Relaxed structures: amorphous Nb35Al33Zr19Si13 oxide

A learned potential made each cell by melting and quenching, and DFT then relaxed it at 0 K.

A cell of the glass, with its volume free (Al11Nb11O64Si4Zr6), relaxed in r2SCAN+rVV10:
96
Lattice="10.7175 0 0 0 10.7175 0 0 0 10.7175" pbc="T T T"
Al 2.247 5.207 0.054
O 5.11 2.4 0.203
O 8.537 10.232 0.238
O 4.726 7.231 0.269
Si 1.33 8.358 0.277
Al 3.376 2.571 0.356
O 7.987 2.541 0.499
O 6.45 4.776 0.569
Zr 8.706 8.132 0.552
Al 8.279 4.381 0.738
Nb 9.136 1.155 0.846
O 2.696 0.994 0.903
Al 6.385 6.587 0.881
O 1.976 3.555 1.118
O 0.29 0.447 1.244
O 10.711 8.3 1.222
O 2.598 8.719 1.232
O 8.223 6.174 1.441
O 6.827 8.265 1.527
O 2.524 5.981 1.651
O 9.696 4.007 1.803
Nb 3.701 7.327 2.027
Al 1.771 0.431 2.368
O 5.415 6.154 2.493
O 8.796 1.331 2.741
Si 2.11 3.344 2.724
O 6.474 0.201 2.779
O 8.728 8.99 2.828
O 4.822 8.773 3
O 3.659 3.007 3.062
O 6.606 3.537 3.088
O 1.287 1.963 3.229
Nb 6.628 9.148 3.259
Zr 10.038 4.976 3.415
O 0.014 6.812 3.422
O 1.209 9.744 3.357
O 3.284 0.239 3.466
Nb 10.426 8.608 3.457
Nb 7.166 1.874 3.606
O 1.338 4.305 3.764
O 2.891 7.515 3.834
Nb 6.387 5.463 3.976
Al 3.938 1.694 4.21
O 8.218 5.021 4.452
Nb 3.069 9.274 4.54
O 6.719 7.277 4.611
O 5.546 1.433 4.887
O 8.069 2.259 5.175
Nb 0.822 2.561 5.223
O 10.187 3.922 5.244
O 7.15 9.643 5.184
O 5.252 4.955 5.287
O 10.157 8.745 5.287
O 10.44 1.171 5.44
O 2.736 1.903 5.52
O 4.609 9.565 5.49
Al 8.559 3.795 6.001
O 2.055 9.354 6.051
Al 6.98 8.122 6.258
Nb 5.828 0.068 6.56
Al 9.057 1.05 6.681
Si 9.933 8.76 6.908
O 7.424 4.695 6.978
O 7.351 0.852 7.13
O 1.163 2.97 7.121
O 8.588 7.826 7.066
O 4.023 3.524 7.239
O 9.229 2.705 7.345
Nb 5.359 4.892 7.329
O 6.304 6.784 7.356
O 9.706 10.267 7.39
O 4.433 0.88 7.522
Nb 2.904 2.037 7.574
O 6.119 9.171 7.584
O 10.056 5.514 7.732
O 0.516 8.061 7.699
Al 1.913 9.324 7.874
O 1.8 0.403 8.059
O 4.175 6.036 8.197
Zr 8.172 6.141 8.435
O 3.437 8.738 8.495
Zr 10.308 3.641 8.762
O 6.014 4.103 8.931
Al 0.376 6.537 8.863
Zr 5.031 7.764 8.88
O 2.571 2.346 9.461
O 1.075 4.848 9.474
O 8.787 4.588 9.749
O 9.625 7.23 9.663
O 1.166 9.471 9.82
O 7.062 7.181 9.919
O 10.336 1.916 9.96
Zr 1.29 0.769 10.112
O 1.63 6.989 10.162
Si 5.401 3.896 10.425
O 3.857 4.465 10.503

A cell of the glass, with its volume free (Al10Nb12O65Si4Zr6), relaxed in r2SCAN+rVV10:
97
Lattice="10.762 0 0 0 10.762 0 0 0 10.762" pbc="T T T"
Zr 0.567 5.532 0.187
O 10.573 1.998 0.308
O 0.703 7.594 0.382
Nb 8.55 3.01 0.457
O 6.176 7.422 0.639
O 4.307 3.695 0.725
O 8.094 5.075 0.79
Si 5.195 2.362 0.931
O 2.475 5.482 0.88
Al 5.15 8.833 0.906
O 6.731 2.756 1.034
Al 7.923 9.875 1.047
O 2.678 0.704 1.16
O 8.724 0.682 1.154
O 0.236 10.076 1.212
Si 10.346 0.754 1.386
O 6.242 10.092 1.54
Nb 1.708 8.849 1.591
O 3.655 8.484 1.786
O 10.756 5.083 1.984
O 8.748 8.692 1.997
O 4.793 1.647 2.4
O 8.847 3.074 2.382
Al 2.95 1.625 2.699
O 2.476 3.29 2.836
Zr 2.325 5.203 2.849
O 1.537 7.287 2.831
O 10.672 1.19 2.906
Al 5.832 0.268 3.012
Zr 8.816 5.103 3.044
O 1.971 9.678 3.318
O 4.008 6.169 3.526
Si 9.074 8.445 3.547
O 6.977 5.489 3.581
O 9.555 6.867 3.747
O 4.844 9.86 3.775
O 7.237 0.858 3.864
Zr 3.657 8.333 4.057
O 10.548 8.937 4.123
O 2.371 1.05 4.241
Zr 9.147 2.108 4.181
Al 5.51 5.851 4.438
Al 0.524 7.198 4.42
O 7.822 8.928 4.418
O 1.074 5.399 4.545
Nb 0.818 0.061 4.576
O 9.54 4.074 4.665
O 9.588 0.234 5.018
O 0.295 2.133 5.247
O 5.374 7.442 5.221
O 1.959 7.725 5.353
O 5.196 4.507 5.584
Zr 7.756 10.553 5.609
Nb 0.803 3.865 5.673
O 8.006 2.024 5.925
O 4.442 1.473 5.985
O 2.58 3.518 6.022
O 3.546 9.541 5.973
O 1.035 10.234 6.299
O 10.127 6.651 6.375
O 5.876 10.094 6.522
Al 6.068 8.255 6.609
Al 2.065 8.876 6.636
Nb 4.474 3.267 6.697
Si 4.385 10.759 6.664
O 7.825 8.52 6.935
O 0.325 4.252 7.473
O 8.413 4.308 7.639
O 8.228 0.227 7.743
Nb 7.945 2.505 7.742
O 6.084 2.685 7.69
Nb 9.757 5.781 7.862
O 10.04 2.035 8.097
O 5.386 7.732 8.067
O 3.794 0.115 8.164
O 2.345 8.258 8.222
O 3.861 3.97 8.342
Nb 8.574 9.312 8.492
O 10.387 9.117 8.72
O 0.325 6.516 9.006
O 8.349 6.759 9.009
Al 3.996 8.104 8.966
Nb 0.478 2.704 9.247
O 1.852 1.434 9.318
Al 0.985 8.24 9.45
O 7.989 2.177 9.685
O 1.756 4.167 9.757
O 5.814 5.081 9.787
O 3.629 6.603 9.789
Nb 3.235 0.279 10.099
O 9.915 4.12 10.052
Nb 3.659 4.805 10.052
O 4.51 9.366 10.136
O 7.795 9.358 10.145
Nb 7.076 6.198 10.367
O 2.055 9.456 10.384
O 4.801 1.342 10.492

A cell of the glass, with its volume free (Al11Nb11O66Si5Zr6), relaxed in r2SCAN+rVV10:
99
Lattice="11.1781 0 0 0 11.1781 0 0 0 11.1781" pbc="T T T"
O 3.461 2.577 0.13
Nb 10.136 7.666 0.126
O 7.462 0.935 0.151
O 0.326 2.563 0.198
O 1.012 8.009 0.311
O 3.857 9.022 0.297
Si 7.397 3.784 0.488
O 10.235 5.884 0.632
O 1.352 4.88 0.666
Al 1.934 6.548 0.791
O 7.578 5.269 1.239
Zr 2.138 3.089 1.345
O 10.621 0.095 1.353
Al 6.446 6.655 1.415
O 2.185 10.363 1.609
O 5.135 0.089 1.696
O 9.758 8.522 1.691
Al 3.916 9.998 1.827
Nb 6.826 0.813 1.882
O 7.357 2.87 1.873
O 5.046 5.89 2.049
O 2.435 6.725 2.451
O 7.944 10.566 2.506
O 6.86 7.929 2.564
Nb 0.609 0.097 2.746
O 3.33 3.889 2.749
Al 8.361 8.844 2.664
O 1.482 1.673 2.754
Zr 8.205 4.442 3.226
Nb 3.667 5.632 3.264
O 4.286 9.068 3.27
O 9.811 3.431 3.501
O 8.821 6.367 3.674
O 6.813 1.216 3.839
O 10.277 0.574 4.011
O 1.082 9.92 4.036
O 9.051 9.002 4.315
O 6.849 3.977 4.469
Nb 5.386 8.328 4.544
O 4.786 6.547 4.606
Al 10.059 2.211 4.696
Zr 8.278 11.034 4.712
O 2.209 5.234 4.751
O 6.48 9.927 4.879
Al 6.866 2.41 5.192
O 11.094 7.389 5.215
Nb 8.941 7.245 5.272
O 8.545 1.819 5.512
O 7.182 7.665 5.661
O 2.376 7.87 5.673
Nb 0.814 9.162 5.687
O 0.097 2.584 5.859
Nb 1.379 6.175 6.011
O 8.706 5.274 6.087
O 4.792 8.733 6.358
O 5.821 2.025 6.473
O 8.206 10.4 6.631
O 10.773 10.044 6.76
O 0.045 5.161 6.869
O 2.097 10.067 6.917
Nb 6.624 9.547 7.043
O 2.419 3.664 7.168
O 9.459 7.326 7.342
Nb 0.65 3.051 7.525
O 2.699 6.166 7.624
O 0.847 7.838 7.593
Zr 3.101 8.337 7.685
Nb 9.236 5.263 7.827
O 5.781 10.966 7.851
Si 5.933 1.456 7.975
O 0.963 1.383 8.228
Si 2.742 4.713 8.417
Si 10.656 7.665 8.413
O 7.086 8.436 8.416
Zr 0.741 10.553 8.492
O 7.383 1.827 8.58
O 10.105 3.655 8.56
O 7.751 5.691 8.86
O 4.749 1.854 8.955
O 4.549 7.972 9.016
O 1.326 4.349 9.213
O 4.066 4.52 9.216
O 10.513 6.278 9.299
O 2.248 9.279 9.307
O 10.539 8.871 9.476
Al 7.145 7.194 9.603
O 9.853 0.831 9.754
Al 8.372 1.683 9.959
Al 4.61 3.12 10.099
O 1.06 10.973 10.499
Zr 10.899 4.345 10.599
Si 4.344 7.694 10.58
O 8.384 7.66 10.73
O 8.752 3.36 10.819
O 6.086 3.665 10.826
O 3.262 6.578 10.876
Al 10.999 0.902 11.012
O 5.899 7.203 10.964
Al 1.977 9.547 11.1

A cell of the glass, with its volume free (Al11Nb11O66Si4Zr7), relaxed in r2SCAN+rVV10:
99
Lattice="10.9337 0 0 0 10.9337 0 0 0 10.9337" pbc="T T T"
O 7.196 6.017 0.242
O 7.646 0.45 0.466
O 10.423 1.194 0.484
O 0.373 9.525 0.555
O 4.566 4.734 0.7
Nb 9.33 10.681 0.687
O 9.453 4.575 0.823
O 5.183 1.974 0.973
Al 4.18 6.531 0.957
O 0.947 6.686 1.016
Al 1.714 8.374 0.996
Nb 3.749 3.003 1.142
O 1.589 4.279 1.103
O 3.489 8.234 1.213
O 2.045 1.682 1.532
Si 7.167 6.694 1.692
O 8.084 7.969 1.948
O 5.588 6.969 1.977
Nb 1.41 5.486 2.526
O 3.147 6.195 2.51
O 9.405 10.172 2.518
Nb 9.274 4.184 2.701
O 7.619 5.429 2.714
O 1.477 8.705 2.766
O 8.258 2.667 2.936
O 3.219 3.123 3.081
Al 1.496 2.189 3.219
O 0.228 3.549 3.177
Zr 4.146 8.228 3.215
O 10.566 5.895 3.293
O 0.514 0.728 3.421
O 5.957 9.171 3.411
Nb 0.271 9.842 3.606
Zr 8.056 8.998 3.777
O 5.544 1.295 4.091
O 3.754 10.104 4.095
Al 7.005 2.31 4.161
O 5.983 3.767 4.273
O 4.915 6.368 4.512
O 1.731 5.409 4.633
Nb 6.622 5.641 4.603
O 7.566 7.24 4.646
Al 5.527 10.493 4.552
O 8.993 4.607 4.703
O 9.909 8.964 4.655
O 3.03 7.802 4.945
O 2.059 2.244 4.985
Zr 4.172 2.666 4.951
O 7.345 10.548 5.018
Nb 10.79 4.976 5.213
O 1.3 9.903 5.281
Al 3.31 6.115 5.421
Al 3.035 9.428 5.614
O 7.607 2.126 5.782
O 3.768 4.423 6.025
O 0.078 3.312 6.145
O 5.016 9.675 6.138
O 9.769 0.311 6.437
Si 1.344 2.346 6.45
O 6.741 5.366 6.436
O 4.045 1.362 6.482
Al 0.357 10.434 6.649
O 10.789 6.045 6.689
Nb 8.019 0.635 6.795
O 1.282 0.896 7.128
O 3.233 6.486 7.254
O 2.757 9.462 7.386
O 8.424 7.157 7.55
Si 5.812 9.232 7.495
O 2.226 3.05 7.634
Si 7.004 6.445 7.631
O 5.819 7.585 7.575
O 7.213 9.948 7.601
O 0.109 9.246 7.862
Nb 3.196 4.612 8.012
Al 9.798 6.318 8.098
Zr 3.426 0.413 8.153
O 7.792 1.432 8.507
Zr 3.502 7.886 8.777
O 4.787 9.52 8.758
O 4.704 4.217 8.871
O 6.939 5.542 8.939
O 4.922 1.145 9.198
O 9.561 4.933 9.172
O 1.991 5.406 9.263
O 10.629 7.052 9.502
O 1.84 0.324 9.6
Nb 0.061 8.877 9.63
O 0.422 3.148 9.867
O 1.997 8.352 10.007
O 9.29 9.641 10.01
Zr 6.56 1.647 10.117
Al 5.667 5.094 10.146
O 4.541 6.679 10.105
Al 8.201 4.815 10.284
O 2.979 2.69 10.377
O 6.913 3.598 10.436
Zr 0.399 5.105 10.442
Nb 1.291 1.738 10.672

A cell of the glass, with its volume free (Al10Nb12O65Si4Zr6), relaxed in r2SCAN+rVV10:
97
Lattice="10.7193 0 0 0 10.7193 0 0 0 10.7193" pbc="T T T"
O 0.154 0.88 0.161
O 6.633 5.243 0.187
O 3.751 4.076 0.402
Al 6.438 9.255 0.406
O 8.192 8.782 0.528
O 0.038 8.987 0.479
O 3.383 9.55 0.725
O 8.971 3.913 1.012
O 8.667 1.206 1.072
Zr 1.534 10.436 1.143
Zr 9.755 7.212 1.239
O 6.168 0.013 1.392
O 5.572 8.078 1.533
Al 0.062 4.081 1.565
Al 7.486 4.685 1.615
O 3.149 6.571 1.566
Al 3.229 4.818 1.869
O 0.002 5.77 1.944
O 8.049 6.276 2.096
Nb 3.824 8.185 2.113
O 1.758 3.993 2.314
O 2.244 1.218 2.442
O 6.605 3.487 2.47
Al 9.452 1.283 2.675
O 10.493 2.69 2.801
O 10.595 10.669 2.785
O 2.072 9.325 2.867
O 9.621 8.108 3.081
Nb 6.327 0.257 3.2
Al 1.481 2.598 3.287
O 4.192 4.348 3.257
O 7.126 9.279 3.437
O 4.606 9.853 3.413
O 4.85 1.709 3.455
Si 5.382 3.302 3.498
O 8.056 1.063 3.715
Zr 7.695 7.479 3.663
Zr 3.153 0.271 3.97
O 3.653 7.458 3.963
O 6.13 6.223 4.087
Zr 0.194 9.186 4.192
O 2.086 2.118 4.913
O 6.003 3.445 4.987
O 0.425 7.174 4.969
Nb 4.801 6.773 5.214
O 6.328 0.287 5.3
O 2.134 9.789 5.33
O 9.448 9.884 5.316
O 8.339 7.14 5.597
O 9.36 1.904 5.848
Nb 8.075 0.441 5.865
O 5.882 8.042 6.045
O 9.65 4.754 6.108
Nb 10.136 6.476 6.31
O 2.187 4.59 6.385
O 4.715 5.277 6.41
Si 5.476 3.813 6.465
O 3.053 7.431 6.596
O 4.232 2.721 6.713
Si 2.375 8.944 6.714
Nb 2.323 2.816 6.792
O 6.942 4 7.22
Nb 7.47 7.924 7.224
O 0.845 8.713 7.187
O 7.632 9.698 7.316
Zr 8.978 3.083 7.369
Al 2.464 5.987 7.445
O 7.509 1.494 7.472
O 3.388 9.845 7.598
O 1.321 1.338 7.676
O 9.274 7.494 7.816
O 0.709 6.222 7.887
O 0.329 3.551 8.013
O 6.722 6.713 8.505
O 5.084 4.199 8.818
O 2.701 3.072 8.861
O 8.846 4.712 8.925
O 9.989 9.839 8.941
Al 6.627 1.276 8.994
O 2.976 5.645 9.044
Nb 0.368 8.208 9.046
O 4.932 0.887 9.102
O 9.568 1.963 9.225
Nb 6.852 4.903 9.15
Al 10.666 4.977 9.188
Nb 0.941 2.018 9.415
Nb 3.847 10.144 9.435
O 2.064 8.57 9.464
Si 3.627 4.266 9.562
O 7.124 2.784 9.801
O 5.311 9.052 9.759
O 7.457 10.669 9.844
O 2.384 0.696 10.112
O 10.477 6.595 10.076
O 0.546 3.777 10.498
Nb 9.185 10.358 10.541
Al 8.637 2.575 10.648

A cell of the glass, with its volume free (Al11Nb11O64Si4Zr6), relaxed in r2SCAN+rVV10:
96
Lattice="10.5569 0 0 0 10.5569 0 0 0 10.5569" pbc="T T T"
O 2.945 5.644 0.162
O 6.744 9.394 0.211
O 9.2 0.802 0.446
Al 8.968 5.974 0.607
O 2.26 2.939 0.667
O 5.519 4.473 0.745
O 8.348 4.321 0.957
Si 4.073 0.901 1.052
O 5.718 7.297 1.201
O 4.435 9.859 1.25
Nb 6.564 3.097 1.417
O 0.401 9.844 1.52
O 2.605 0.803 1.739
O 0.583 4.382 1.714
O 5.131 1.831 1.817
Zr 2.358 9.2 1.845
Zr 4.169 5.755 1.876
Al 9.56 3.456 1.991
O 8.987 6.961 2.033
O 0.109 2.053 2.19
Nb 6.13 9.016 2.206
O 8.135 2.292 2.471
O 2.978 7.296 2.461
O 7.432 10.246 2.54
Zr 9.424 0.368 2.586
Nb 1.915 2.723 2.627
O 3.342 4.194 3.008
O 6.166 3.586 3.387
O 9.155 4.243 3.549
O 5.317 5.957 3.471
Si 8.764 7.555 3.5
O 7.138 7.85 3.662
O 4.917 8.931 3.657
O 9.535 8.997 3.696
O 1.809 8.993 3.807
O 1.125 6.053 3.921
O 2.532 1.621 4.03
O 0.099 0.605 4.239
Al 2.283 7.332 4.233
O 0.954 3.448 4.343
Nb 7.748 3.239 4.49
O 9.265 6.623 4.71
Nb 10.471 5.083 4.835
Zr 4.657 4.563 4.886
O 8.54 1.703 5.035
Nb 5.478 7.5 4.958
O 3.714 6.729 5.067
Nb 0.405 9.607 5.151
O 3.229 3.423 5.729
Nb 1.861 2.201 5.801
O 6.287 5.949 5.834
O 6.198 3.382 5.909
O 8.473 4.401 5.873
O 1.284 7.811 5.917
O 7.072 10.403 5.946
O 1.697 0.12 6.202
Al 8.547 0.562 6.388
O 5.253 8.451 6.521
O 9.685 9.768 6.478
O 0.685 5.308 6.577
O 0.23 2.564 6.712
O 4.078 5.313 7.036
Si 0.817 6.826 7.149
Al 6.212 9.717 7.202
Nb 6.996 4.565 7.296
O 2.741 1.744 7.71
O 9.922 7.203 7.657
Al 2.178 0.099 7.9
O 8.749 1.305 8.03
Al 9.784 2.815 8.141
O 3.068 9.243 8.194
O 8.4 3.954 8.32
O 7.33 8.802 8.326
O 5.957 0.426 8.405
O 5.464 3.516 8.436
O 1.924 6.836 8.361
O 6.262 5.84 8.569
Nb 4.216 5.12 8.749
Al 8.93 8.03 8.716
O 2.775 3.925 9.003
Al 5.39 1.9 9.106
Si 2.817 7.981 9.136
O 4.28 7.211 9.26
O 1.311 0.571 9.42
Al 2.199 2.233 9.439
O 0.449 3.148 9.404
O 9.569 9.434 9.474
Zr 7.822 0.199 9.641
Zr 6.256 7.606 9.829
O 3.949 1.427 10.043
O 8.172 6.971 9.95
O 6.737 1.971 10.344
O 10.498 5.849 10.285
Al 0.081 10.403 10.441
Nb 1.319 4.653 10.495
O 2.167 8.457 10.524
